Relaxed crystal structures

ZnCrO4 (Cmcm), relaxed in r2SCAN+U:
{"group": "Cmcm", "cell": {"a": 5.504, "b": 8.282, "c": 6.278}, "sites": [["Zn", "4a", 0, 0, 0], ["Cr", "4c", 0, 0.3587, 0.25], ["O", "8f", 0, 0.2461, 0.0411], ["O", "8g", 0.2519, 0.4739, 0.25]]}

ZnCrO4 (I-4), relaxed in r2SCAN+U:
{"group": "I-4", "cell": {"a": 5.272, "c": 8.151}, "sites": [["Zn", "2a", 0, 0, 0], ["Cr", "2c", 0, 0.5, 0.25], ["O", "8g", 0.1171, 0.2733, 0.135]]}

CrO3 (Ama2), relaxed in r2SCAN+U:
{"group": "Ama2", "cell": {"a": 5.709, "b": 8.609, "c": 4.795}, "sites": [["Cr", "4b", 0.25, 0.0983, 0.5], ["O", "4a", 0, 0, 0.3868], ["O", "4b", 0.25, 0.2663, 0.3749], ["O", "4b", 0.25, 0.1102, 0.8247]]}

BeCr2O7 (I41), relaxed in r2SCAN+U:
{"group": "I4_1", "cell": {"a": 8.131, "c": 16.43}, "sites": [["Be", "4a", 0, 0, 0], ["Cr", "8b", 0.067, 0.1836, 0.1582], ["O", "4a", 0, 0, 0.2031], ["O", "8b", 0.0303, 0.1567, 0.0613], ["O", "8b", 0.9644, 0.3413, 0.1945], ["O", "8b", 0.2547, 0.2049, 0.1742]]}

BeCrO4 (I-4), relaxed in r2SCAN+U:
{"group": "I-4", "cell": {"a": 4.873, "c": 7.474}, "sites": [["Be", "2a", 0, 0, 0], ["Cr", "2c", 0, 0.5, 0.25], ["O", "8g", 0.1101, 0.2478, 0.1247]]}

BeCr2O7 (P42/m), relaxed in r2SCAN+U:
{"group": "P4_2/m", "cell": {"a": 7.379, "c": 9.158}, "sites": [["Be", "2e", 0, 0, 0.25], ["Cr", "4j", 0.0505, 0.2704, 0], ["O", "2c", 0, 0.5, 0], ["O", "4j", 0.2597, 0.2431, 0], ["O", "8k", 0.0354, 0.8267, 0.1456]]}

Y2Cr3O12 (I-4), no spin, relaxed in r2SCAN+U:
{"group": "I-4", "cell": {"a": 6.667, "c": 19.013}, "sites": [["Y", "4f", 0, 0.5, 0.0937], ["Cr", "2a", 0, 0, 0], ["Cr", "2b", 0, 0, 0.5], ["Cr", "2c", 0, 0.5, 0.25], ["O", "8g", 0.0585, 0.1923, 0.0495], ["O", "8g", 0.3064, 0.5499, 0.0497], ["O", "8g", 0.1127, 0.652, 0.1948]]}

Lu2Cr3O12 (I-4), no spin, relaxed in r2SCAN+U:
{"group": "I-4", "cell": {"a": 6.564, "c": 18.689}, "sites": [["Lu", "4f", 0, 0.5, 0.094], ["Cr", "2a", 0, 0, 0], ["Cr", "2b", 0, 0, 0.5], ["Cr", "2c", 0, 0.5, 0.25], ["O", "8g", 0.06, 0.1953, 0.0503], ["O", "8g", 0.3034, 0.551, 0.0506], ["O", "8g", 0.112, 0.6558, 0.1936]]}
